Relaxed point defects in SiC (P3m1)

Each is one defect in a periodic cell, named by the atoms that it adds and removes. Nearby atoms may have rearranged, and its site needn't be the most stable one. Unless it was free, the lattice is the bulk crystal's, which may come from another functional.

One interstitial B atom (BC126Si126, charge +1), loosely relaxed in r2SCAN:
253
Lattice="9.2364 0 0 4.6182 7.9989 0 0 0 35.2431" pbc="T T T"
C 10.781 2.711 1.837
C 7.737 7.984 1.838
C 13.826 7.983 1.842
C 6.162 0.002 1.882
C 4.613 2.663 1.889
C 7.714 2.656 1.888
C 3.083 5.336 1.883
C 9.238 5.334 1.883
C 6.158 5.356 1.888
Si 3.025 1.748 2.461
Si 9.306 1.747 2.465
Si 6.164 1.786 2.486
Si 4.628 4.448 2.487
Si 7.699 4.447 2.488
Si 10.782 4.455 2.478
Si 9.247 7.112 2.479
Si 12.317 7.113 2.48
Si 6.165 7.189 2.467
B 1.552 0.904 3.984
C 3.011 1.741 4.39
C 9.317 1.743 4.4
C 6.166 1.778 4.411
C 4.621 4.453 4.411
C 7.711 4.454 4.411
C 10.785 4.471 4.404
C 9.262 7.109 4.404
C 12.312 7.111 4.406
C 6.166 7.199 4.403
Si 6.165 0.004 5.044
Si 3.086 5.34 5.044
Si 9.243 5.339 5.044
Si 4.632 2.675 5.059
Si 7.693 2.676 5.06
Si 10.779 2.781 5.124
Si 6.163 5.324 5.06
Si 7.793 7.947 5.122
Si 13.776 7.953 5.121
C 6.162 0.003 6.933
C 4.618 2.667 6.939
C 7.705 2.665 6.939
C 3.083 5.336 6.933
C 6.161 5.34 6.939
C 9.241 5.336 6.933
C 0 0.001 6.959
C 3.089 -0.001 6.96
C 10.78 2.677 6.961
Si 1.542 0.89 7.582
Si 4.632 0.892 7.589
Si 7.687 0.892 7.589
Si 3.089 3.566 7.589
Si 6.158 3.555 7.576
Si 9.23 3.565 7.59
Si 4.616 6.211 7.589
Si 7.702 6.211 7.589
Si 10.778 6.223 7.575
C 1.539 0.887 9.452
C 4.62 0.888 9.459
C 7.695 0.888 9.459
C 3.08 3.555 9.459
C 6.158 3.554 9.455
C 9.234 3.555 9.459
C 4.617 6.218 9.459
C 7.697 6.218 9.459
C 10.775 6.22 9.452
Si 3.077 1.774 10.094
Si 6.155 1.775 10.096
Si 9.233 1.774 10.093
Si 4.617 4.44 10.096
Si 7.693 4.44 10.096
Si 10.773 4.442 10.093
Si 6.155 7.106 10.093
Si 9.235 7.106 10.094
Si 12.311 7.105 10.093
C 3.072 1.771 11.967
C 6.152 1.771 11.969
C 9.23 1.771 11.967
C 4.613 4.437 11.969
C 7.691 4.437 11.969
C 10.77 4.437 11.967
C 6.152 7.103 11.967
C 9.231 7.103 11.968
C 12.309 7.103 11.967
Si 4.61 2.658 12.609
Si 7.689 2.658 12.61
Si 10.767 2.658 12.608
Si 6.149 5.324 12.609
Si 9.228 5.324 12.609
Si 12.307 5.324 12.608
Si 7.689 7.99 12.608
Si 10.767 7.99 12.609
Si 13.846 7.99 12.608
C 4.606 2.654 14.491
C 7.686 2.654 14.492
C 10.764 2.654 14.491
C 6.146 5.321 14.491
C 9.225 5.321 14.491
C 12.303 5.321 14.491
C 7.685 7.987 14.491
C 10.764 7.987 14.491
C 13.843 7.987 14.491
Si 3.069 1.768 15.124
Si 6.148 1.768 15.124
Si 9.227 1.768 15.124
Si 4.609 4.434 15.124
Si 7.688 4.434 15.124
Si 10.767 4.434 15.124
Si 6.148 7.101 15.124
Si 9.227 7.1 15.124
Si 12.306 7.1 15.124
C 3.072 1.769 17.002
C 6.15 1.77 17.002
C 9.229 1.769 17.002
C 4.611 4.436 17.002
C 7.69 4.436 17.002
C 10.768 4.436 17.002
C 6.15 7.102 17.002
C 9.229 7.102 17.002
C 12.308 7.102 17.002
Si 1.535 0.883 17.633
Si 4.614 0.883 17.633
Si 7.692 0.883 17.633
Si 3.074 3.549 17.633
Si 6.153 3.549 17.633
Si 9.231 3.549 17.633
Si 4.613 6.215 17.633
Si 7.692 6.215 17.633
Si 10.771 6.215 17.633
C 1.538 0.886 19.514
C 4.617 0.886 19.514
C 7.696 0.886 19.514
C 3.078 3.553 19.514
C 6.156 3.553 19.514
C 9.235 3.552 19.514
C 4.617 6.219 19.514
C 7.696 6.219 19.514
C 10.775 6.219 19.514
Si 0.001 0 20.142
Si 3.08 0 20.142
Si 6.159 0 20.142
Si 1.541 2.666 20.142
Si 4.62 2.666 20.142
Si 7.698 2.666 20.142
Si 3.08 5.332 20.142
Si 6.159 5.332 20.142
Si 9.238 5.332 20.142
C 0.005 0.003 22.025
C 3.084 0.002 22.025
C 6.162 0.002 22.025
C 1.544 2.669 22.025
C 4.623 2.669 22.025
C 7.702 2.669 22.025
C 3.084 5.335 22.025
C 6.162 5.335 22.025
C 9.241 5.335 22.025
Si 3.086 1.782 22.656
Si 6.165 1.782 22.656
Si 9.243 1.782 22.656
Si 4.625 4.449 22.656
Si 7.704 4.449 22.656
Si 10.783 4.448 22.656
Si 6.165 7.115 22.656
Si 9.243 7.115 22.656
Si 12.322 7.115 22.656
C 3.089 1.785 24.547
C 6.167 1.785 24.547
C 9.246 1.785 24.547
C 4.628 4.451 24.547
C 7.707 4.451 24.547
C 10.786 4.451 24.547
C 6.168 7.117 24.547
C 9.246 7.117 24.547
C 12.325 7.117 24.547
Si 0.007 0.005 25.169
Si 3.086 0.005 25.169
Si 6.165 0.005 25.169
Si 1.547 2.671 25.169
Si 4.625 2.671 25.169
Si 7.704 2.671 25.169
Si 3.086 5.338 25.17
Si 6.165 5.338 25.169
Si 9.244 5.338 25.169
C 0.005 0.004 27.057
C 3.084 0.004 27.057
C 6.163 0.004 27.058
C 1.544 2.67 27.057
C 4.623 2.67 27.057
C 7.702 2.67 27.057
C 3.084 5.336 27.058
C 6.163 5.336 27.057
C 9.242 5.336 27.058
Si 1.542 0.89 27.678
Si 4.621 0.89 27.679
Si 7.7 0.89 27.679
Si 3.081 3.556 27.678
Si 6.16 3.556 27.678
Si 9.239 3.556 27.679
Si 4.621 6.223 27.679
Si 7.7 6.223 27.678
Si 10.778 6.223 27.679
C 1.539 0.888 29.568
C 4.618 0.888 29.569
C 7.697 0.888 29.569
C 3.079 3.554 29.569
C 6.158 3.554 29.566
C 9.236 3.554 29.569
C 4.618 6.22 29.569
C 7.697 6.221 29.569
C 10.776 6.22 29.569
Si 3.076 1.775 30.192
Si 6.155 1.776 30.191
Si 9.234 1.775 30.192
Si 4.617 4.44 30.191
Si 7.694 4.441 30.191
Si 10.773 4.441 30.193
Si 6.155 7.107 30.191
Si 9.234 7.107 30.192
Si 12.313 7.107 30.193
C 3.075 1.773 32.09
C 6.153 1.775 32.087
C 9.231 1.773 32.09
C 4.615 4.438 32.087
C 7.691 4.438 32.087
C 10.771 4.439 32.092
C 6.153 7.105 32.09
C 9.232 7.106 32.092
C 12.31 7.105 32.091
Si 1.537 0.886 32.702
Si 4.618 0.889 32.703
Si 7.692 0.888 32.703
Si 3.08 3.553 32.702
Si 6.156 3.553 32.708
Si 9.231 3.553 32.702
Si 4.616 6.216 32.703
Si 7.694 6.216 32.702
Si 10.774 6.219 32.707
C 1.539 0.888 34.6
C 4.622 0.892 34.597
C 7.692 0.891 34.597
C 3.084 3.556 34.597
C 6.158 3.556 34.607
C 9.231 3.556 34.597
C 4.618 6.216 34.597
C 7.695 6.216 34.597
C 10.774 6.22 34.607
Si 6.16 0.002 35.218
Si 4.621 2.668 35.225
Si 7.699 2.666 35.225
Si 10.778 2.679 35.198
Si 3.082 5.333 35.218
Si 6.158 5.335 35.225
Si 9.236 5.332 35.217
Si 7.709 7.995 35.198
Si 13.847 7.995 35.199

One interstitial B atom (BC126Si126, charge -1), loosely relaxed in r2SCAN:
253
Lattice="9.2364 0 0 4.6182 7.9989 0 0 0 35.2431" pbc="T T T"
C 0.005 0.005 1.877
C 3.083 0.005 1.877
C 6.162 0.005 1.875
C 1.544 2.671 1.876
C 4.622 2.671 1.876
C 7.701 2.671 1.876
C 3.083 5.338 1.875
C 6.162 5.338 1.876
C 9.241 5.338 1.875
Si 3.086 1.784 2.509
Si 6.164 1.785 2.509
Si 9.243 1.785 2.51
Si 4.625 4.451 2.509
Si 7.703 4.451 2.509
Si 10.782 4.451 2.508
Si 6.164 7.117 2.51
Si 9.243 7.117 2.508
Si 12.321 7.117 2.508
C 3.088 1.786 4.399
C 6.167 1.786 4.398
C 9.246 1.786 4.399
C 4.628 4.452 4.399
C 7.706 4.452 4.398
C 10.785 4.452 4.396
C 6.167 7.119 4.399
C 9.246 7.119 4.397
C 12.325 7.119 4.397
Si 0.007 0.005 5.027
Si 3.086 0.005 5.027
Si 6.164 0.004 5.026
Si 1.546 2.672 5.027
Si 4.625 2.671 5.028
Si 7.704 2.672 5.028
Si 3.084 5.338 5.026
Si 6.165 5.338 5.027
Si 9.244 5.338 5.025
C 0.005 0 6.908
C 3.085 0 6.909
C 1.544 2.667 6.909
C 4.623 2.667 6.91
C 7.702 2.667 6.91
C 3.082 5.333 6.906
C 6.162 5.333 6.91
C 9.243 5.334 6.905
C 10.78 7.997 6.906
Si 1.543 0.886 7.537
Si 4.623 0.884 7.538
Si 7.696 0.883 7.538
Si 3.081 3.555 7.538
Si 6.159 3.552 7.542
Si 9.24 3.556 7.537
Si 4.616 6.217 7.538
Si 7.703 6.218 7.537
Si 10.778 6.218 7.543
C 1.538 0.878 9.422
C 4.621 0.877 9.419
C 7.691 0.876 9.417
C 3.077 3.549 9.419
C 6.157 3.546 9.426
C 9.237 3.55 9.418
C 4.61 6.209 9.417
C 7.702 6.209 9.417
C 10.773 6.21 9.43
Si 3.084 1.769 10.036
Si 9.223 1.769 10.034
Si 6.153 7.083 10.031
Si 6.156 1.765 10.052
Si 4.615 4.433 10.051
Si 7.696 4.432 10.053
Si 10.773 4.429 10.062
Si 9.232 7.1 10.063
Si 12.312 7.099 10.06
C 3.103 1.776 11.907
C 6.151 1.76 11.944
C 9.195 1.776 11.902
C 4.613 4.422 11.944
C 7.694 4.424 11.947
C 6.149 7.043 11.896
C 10.773 4.406 11.953
C 9.215 7.105 11.955
C 12.32 7.099 11.953
Si 0.061 0.013 12.548
Si 1.528 2.567 12.549
Si 2.994 0.014 12.552
Si 4.613 2.645 12.56
Si 7.684 2.645 12.561
Si 3.069 5.312 12.568
Si 6.149 5.302 12.559
Si 9.23 5.312 12.572
Si 10.767 7.974 12.568
B 1.525 0.851 14.052
C 0.057 0.004 14.464
C 2.991 0.004 14.47
C 1.525 2.536 14.47
C 4.621 2.638 14.467
C 7.664 2.637 14.472
C 3.074 5.295 14.474
C 6.142 5.278 14.471
C 9.215 5.292 14.477
C 10.766 7.971 14.475
Si 6.139 1.742 15.122
Si 4.602 4.406 15.12
Si 7.685 4.41 15.118
Si 10.774 4.436 15.147
Si 9.257 7.077 15.148
Si 12.275 7.068 15.143
Si 3.165 1.793 15.199
Si 9.13 1.792 15.195
Si 6.147 6.976 15.196
C 3.078 1.759 17.028
C 6.151 1.756 17.005
C 9.224 1.761 17.028
C 4.612 4.424 17.003
C 7.69 4.424 16.999
C 10.77 4.419 17.011
C 6.152 7.086 17.029
C 9.228 7.088 17.014
C 12.312 7.089 17.014
Si 1.538 0.875 17.646
Si 4.615 0.865 17.643
Si 3.07 3.545 17.644
Si 6.157 3.542 17.638
Si 10.766 6.201 17.633
Si 7.688 0.872 17.651
Si 9.232 3.552 17.654
Si 4.609 6.201 17.655
Si 7.706 6.2 17.656
C 1.539 0.886 19.521
C 4.621 0.888 19.523
C 7.695 0.887 19.525
C 3.081 3.556 19.523
C 6.157 3.553 19.518
C 9.235 3.555 19.528
C 4.617 6.217 19.526
C 7.698 6.216 19.529
C 10.778 6.223 19.523
Si -0.001 0 20.141
Si 3.08 0.001 20.138
Si 1.541 2.668 20.138
Si 4.627 2.671 20.146
Si 7.694 2.668 20.143
Si 6.157 5.331 20.144
Si 9.238 5.335 20.143
Si 6.164 0.005 20.151
Si 3.085 5.338 20.151
C 3.086 0.014 22.029
C 6.163 0.013 22.037
C 9.243 0.014 22.032
C 4.624 2.68 22.034
C 7.703 2.681 22.033
C 10.782 2.681 22.029
C 6.164 5.346 22.033
C 9.244 5.348 22.033
C 12.32 5.346 22.037
Si 3.088 1.795 22.655
Si 6.164 1.794 22.654
Si 9.246 1.796 22.654
Si 4.625 4.46 22.654
Si 7.707 4.462 22.655
Si 10.785 4.462 22.658
Si 6.167 7.128 22.654
Si 9.246 7.128 22.658
Si 12.321 7.127 22.655
C 3.09 1.803 24.554
C 6.169 1.804 24.553
C 9.248 1.803 24.553
C 4.63 4.47 24.554
C 7.709 4.47 24.554
C 10.787 4.469 24.555
C 6.169 7.136 24.553
C 9.247 7.136 24.555
C 12.327 7.136 24.554
Si 3.088 0.022 25.172
Si 6.166 0.023 25.171
Si 9.246 0.023 25.171
Si 4.627 2.689 25.171
Si 7.706 2.689 25.171
Si 10.785 2.688 25.172
Si 6.167 5.355 25.171
Si 9.245 5.355 25.172
Si 12.324 5.355 25.172
C 3.084 0.016 27.065
C 6.163 0.016 27.064
C 9.242 0.016 27.065
C 4.623 2.682 27.064
C 7.703 2.682 27.064
C 10.781 2.682 27.065
C 6.163 5.349 27.064
C 9.242 5.349 27.065
C 12.321 5.349 27.065
Si 1.542 0.902 27.686
Si 4.622 0.902 27.685
Si 7.7 0.902 27.685
Si 3.082 3.569 27.685
Si 6.161 3.569 27.684
Si 9.239 3.569 27.685
Si 4.621 6.235 27.685
Si 7.7 6.235 27.685
Si 10.779 6.235 27.686
C 1.539 0.898 29.577
C 4.618 0.898 29.576
C 7.697 0.898 29.576
C 3.079 3.564 29.576
C 6.158 3.564 29.575
C 9.236 3.564 29.576
C 4.619 6.231 29.576
C 7.697 6.231 29.576
C 10.776 6.23 29.577
Si 3.077 1.784 30.204
Si 6.155 1.784 30.202
Si 9.234 1.784 30.204
Si 4.616 4.45 30.203
Si 7.695 4.45 30.203
Si 10.773 4.45 30.204
Si 6.155 7.117 30.205
Si 9.234 7.117 30.204
Si 12.313 7.117 30.204
C 3.074 1.779 32.099
C 6.153 1.779 32.097
C 9.231 1.779 32.099
C 4.613 4.445 32.097
C 7.692 4.445 32.098
C 10.771 4.445 32.098
C 6.153 7.112 32.099
C 9.231 7.112 32.098
C 12.31 7.112 32.098
Si 1.537 0.892 32.722
Si 4.616 0.893 32.721
Si 7.694 0.892 32.721
Si 3.077 3.559 32.721
Si 6.155 3.558 32.72
Si 9.234 3.559 32.721
Si 4.616 6.225 32.721
Si 7.695 6.225 32.721
Si 10.774 6.225 32.721
C 1.538 0.891 34.609
C 4.617 0.891 34.608
C 7.697 0.891 34.608
C 3.078 3.557 34.608
C 6.157 3.558 34.607
C 9.236 3.557 34.608
C 4.618 6.224 34.608
C 7.696 6.224 34.608
C 10.775 6.224 34.608
Si 3.081 0.004 35.235
Si 6.159 0.004 35.234
Si 9.238 0.004 35.235
Si 4.62 2.671 35.234
Si 7.698 2.671 35.234
Si 10.777 2.671 35.234
Si 3.081 5.337 35.234
Si 6.159 5.337 35.234
Si 9.238 5.337 35.233

One interstitial B atom (BC126Si126, atomic moments summing to 0.2 μB), loosely relaxed in r2SCAN:
253
Lattice="9.2364 0 0 4.6182 7.9989 0 0 0 35.2431" pbc="T T T"
C 0.004 0.004 1.877
C 3.083 0.004 1.877
C 6.162 0.004 1.877
C 1.543 2.67 1.878
C 4.622 2.67 1.877
C 7.701 2.67 1.877
C 3.083 5.336 1.877
C 6.161 5.336 1.877
C 9.24 5.336 1.878
Si 3.085 1.783 2.507
Si 6.164 1.783 2.507
Si 9.242 1.783 2.507
Si 4.624 4.449 2.507
Si 7.703 4.449 2.507
Si 10.782 4.449 2.507
Si 6.164 7.115 2.506
Si 9.243 7.115 2.506
Si 12.321 7.115 2.506
C 3.088 1.783 4.4
C 6.167 1.783 4.4
C 9.246 1.783 4.4
C 4.628 4.45 4.4
C 7.706 4.449 4.399
C 10.785 4.449 4.399
C 6.167 7.115 4.399
C 9.246 7.115 4.398
C 12.325 7.116 4.398
Si 0.007 0.002 5.022
Si 3.086 0.002 5.022
Si 6.164 0.002 5.02
Si 1.546 2.669 5.022
Si 4.625 2.669 5.023
Si 7.704 2.669 5.023
Si 3.085 5.336 5.02
Si 6.165 5.335 5.023
Si 9.243 5.336 5.021
C 1.545 2.666 6.909
C 4.623 2.665 6.91
C 7.702 2.665 6.911
C 3.082 5.332 6.906
C 6.162 5.332 6.911
C 9.243 5.332 6.906
C 4.622 7.998 6.909
C 7.703 7.998 6.909
C 10.781 7.995 6.906
Si 1.542 0.885 7.531
Si 4.624 0.883 7.533
Si 7.697 0.882 7.533
Si 3.081 3.554 7.533
Si 6.16 3.551 7.537
Si 9.24 3.554 7.532
Si 4.616 6.217 7.532
Si 7.703 6.217 7.531
Si 10.778 6.217 7.539
C 1.539 0.88 9.422
C 4.622 0.877 9.419
C 7.692 0.876 9.419
C 6.158 3.547 9.429
C 3.077 3.551 9.419
C 9.237 3.551 9.419
C 4.612 6.21 9.418
C 7.702 6.211 9.418
C 10.773 6.211 9.43
Si 3.085 1.771 10.03
Si 6.155 1.765 10.049
Si 9.223 1.771 10.029
Si 4.614 4.433 10.048
Si 7.697 4.434 10.049
Si 6.154 7.086 10.028
Si 10.774 4.431 10.057
Si 9.233 7.101 10.057
Si 12.311 7.098 10.056
C 3.105 1.78 11.906
C 6.152 1.764 11.945
C 9.194 1.78 11.902
C 4.613 4.427 11.945
C 7.693 4.429 11.948
C 6.149 7.051 11.899
C 10.773 4.409 11.953
C 9.216 7.108 11.954
C 12.32 7.102 11.953
Si 0.057 0.018 12.543
Si 3 0.018 12.545
Si 1.529 2.573 12.543
Si 4.614 2.65 12.554
Si 7.685 2.65 12.555
Si 6.149 5.309 12.554
Si 9.23 5.317 12.565
Si 12.305 5.317 12.562
Si 10.768 7.978 12.561
B 1.526 0.864 14.055
C 0.059 0.017 14.461
C 2.994 0.017 14.468
C 1.527 2.553 14.468
C 7.667 2.649 14.471
C 4.622 2.65 14.467
C 3.074 5.307 14.474
C 6.143 5.289 14.47
C 9.218 5.305 14.476
C 10.766 7.983 14.474
Si 6.143 1.753 15.116
Si 4.604 4.418 15.114
Si 7.687 4.422 15.114
Si 10.773 4.441 15.138
Si 9.25 7.087 15.139
Si 12.283 7.08 15.134
Si 3.163 1.806 15.194
Si 9.133 1.807 15.192
Si 6.149 6.985 15.192
C 3.077 1.764 17.026
C 6.151 1.762 17.001
C 9.224 1.765 17.026
C 4.612 4.429 17
C 7.69 4.429 16.997
C 10.77 4.423 17.007
C 6.152 7.09 17.027
C 9.227 7.095 17.009
C 12.312 7.095 17.009
Si 1.536 0.878 17.644
Si 4.619 0.871 17.644
Si 7.686 0.876 17.65
Si 6.156 3.545 17.636
Si 3.073 3.551 17.645
Si 10.768 6.207 17.633
Si 9.231 3.556 17.652
Si 4.609 6.204 17.652
Si 7.703 6.203 17.653
C 1.538 0.887 19.519
C 4.621 0.888 19.521
C 7.694 0.887 19.523
C 3.08 3.556 19.521
C 6.157 3.553 19.516
C 9.235 3.555 19.525
C 4.616 6.218 19.524
C 7.698 6.218 19.526
C 10.777 6.221 19.519
Si 3.081 0.002 20.145
Si 9.236 0 20.147
Si 1.542 2.669 20.145
Si 4.624 2.67 20.15
Si 7.695 2.668 20.148
Si 6.158 5.331 20.149
Si 9.239 5.335 20.149
Si 6.162 0.002 20.154
Si 3.082 5.336 20.154
C 0.006 0.01 22.031
C 3.085 0.01 22.029
C 6.163 0.009 22.035
C 1.545 2.677 22.03
C 4.624 2.676 22.032
C 7.703 2.677 22.032
C 3.083 5.342 22.035
C 6.164 5.342 22.032
C 9.243 5.343 22.033
Si 3.087 1.79 22.662
Si 6.165 1.79 22.662
Si 9.245 1.791 22.662
Si 4.626 4.456 22.662
Si 7.706 4.457 22.664
Si 10.784 4.457 22.665
Si 6.167 7.123 22.662
Si 9.245 7.123 22.664
Si 12.322 7.122 22.663
C 3.09 1.795 24.554
C 6.169 1.796 24.554
C 9.247 1.795 24.554
C 4.629 4.462 24.555
C 7.708 4.462 24.556
C 10.787 4.462 24.556
C 6.168 7.128 24.554
C 9.247 7.128 24.556
C 12.326 7.128 24.555
Si 0.008 0.015 25.178
Si 3.087 0.015 25.178
Si 6.166 0.016 25.178
Si 1.548 2.681 25.178
Si 4.626 2.682 25.178
Si 7.705 2.682 25.178
Si 3.087 5.348 25.179
Si 6.166 5.348 25.179
Si 9.245 5.348 25.179
C 3.084 0.013 27.065
C 6.163 0.014 27.065
C 9.242 0.013 27.065
C 4.624 2.679 27.065
C 7.702 2.679 27.066
C 10.781 2.679 27.065
C 6.163 5.345 27.066
C 9.242 5.345 27.066
C 12.321 5.345 27.066
Si 1.542 0.9 27.691
Si 4.621 0.9 27.691
Si 7.7 0.9 27.691
Si 3.082 3.566 27.691
Si 6.16 3.566 27.691
Si 9.239 3.566 27.691
Si 4.621 6.232 27.69
Si 7.7 6.233 27.69
Si 10.779 6.233 27.69
C 1.539 0.896 29.577
C 4.618 0.896 29.577
C 7.697 0.896 29.577
C 3.079 3.563 29.577
C 6.158 3.562 29.577
C 9.236 3.562 29.577
C 4.618 6.228 29.577
C 7.697 6.228 29.577
C 10.776 6.228 29.576
Si 3.076 1.783 30.207
Si 6.155 1.782 30.207
Si 9.234 1.783 30.207
Si 4.616 4.449 30.207
Si 7.695 4.449 30.207
Si 10.773 4.449 30.207
Si 6.155 7.115 30.206
Si 9.234 7.115 30.207
Si 12.313 7.115 30.207
C 3.074 1.778 32.099
C 6.152 1.778 32.099
C 9.231 1.778 32.099
C 4.613 4.444 32.099
C 7.692 4.444 32.099
C 10.771 4.444 32.099
C 6.152 7.111 32.098
C 9.231 7.111 32.099
C 12.31 7.111 32.099
Si 1.537 0.891 32.722
Si 4.616 0.891 32.722
Si 7.695 0.891 32.722
Si 3.076 3.557 32.722
Si 6.155 3.558 32.723
Si 9.234 3.557 32.722
Si 4.616 6.224 32.722
Si 7.694 6.224 32.722
Si 10.773 6.224 32.722
C 1.538 0.891 34.609
C 4.617 0.89 34.609
C 7.696 0.891 34.609
C 3.078 3.557 34.609
C 6.157 3.557 34.609
C 9.236 3.557 34.609
C 4.617 6.223 34.609
C 7.696 6.223 34.609
C 10.775 6.223 34.609
Si 0.002 0.003 35.234
Si 3.08 0.004 35.233
Si 6.159 0.003 35.233
Si 1.541 2.67 35.234
Si 4.62 2.67 35.234
Si 7.699 2.67 35.234
Si 3.08 5.336 35.234
Si 6.159 5.336 35.234
Si 9.238 5.336 35.234
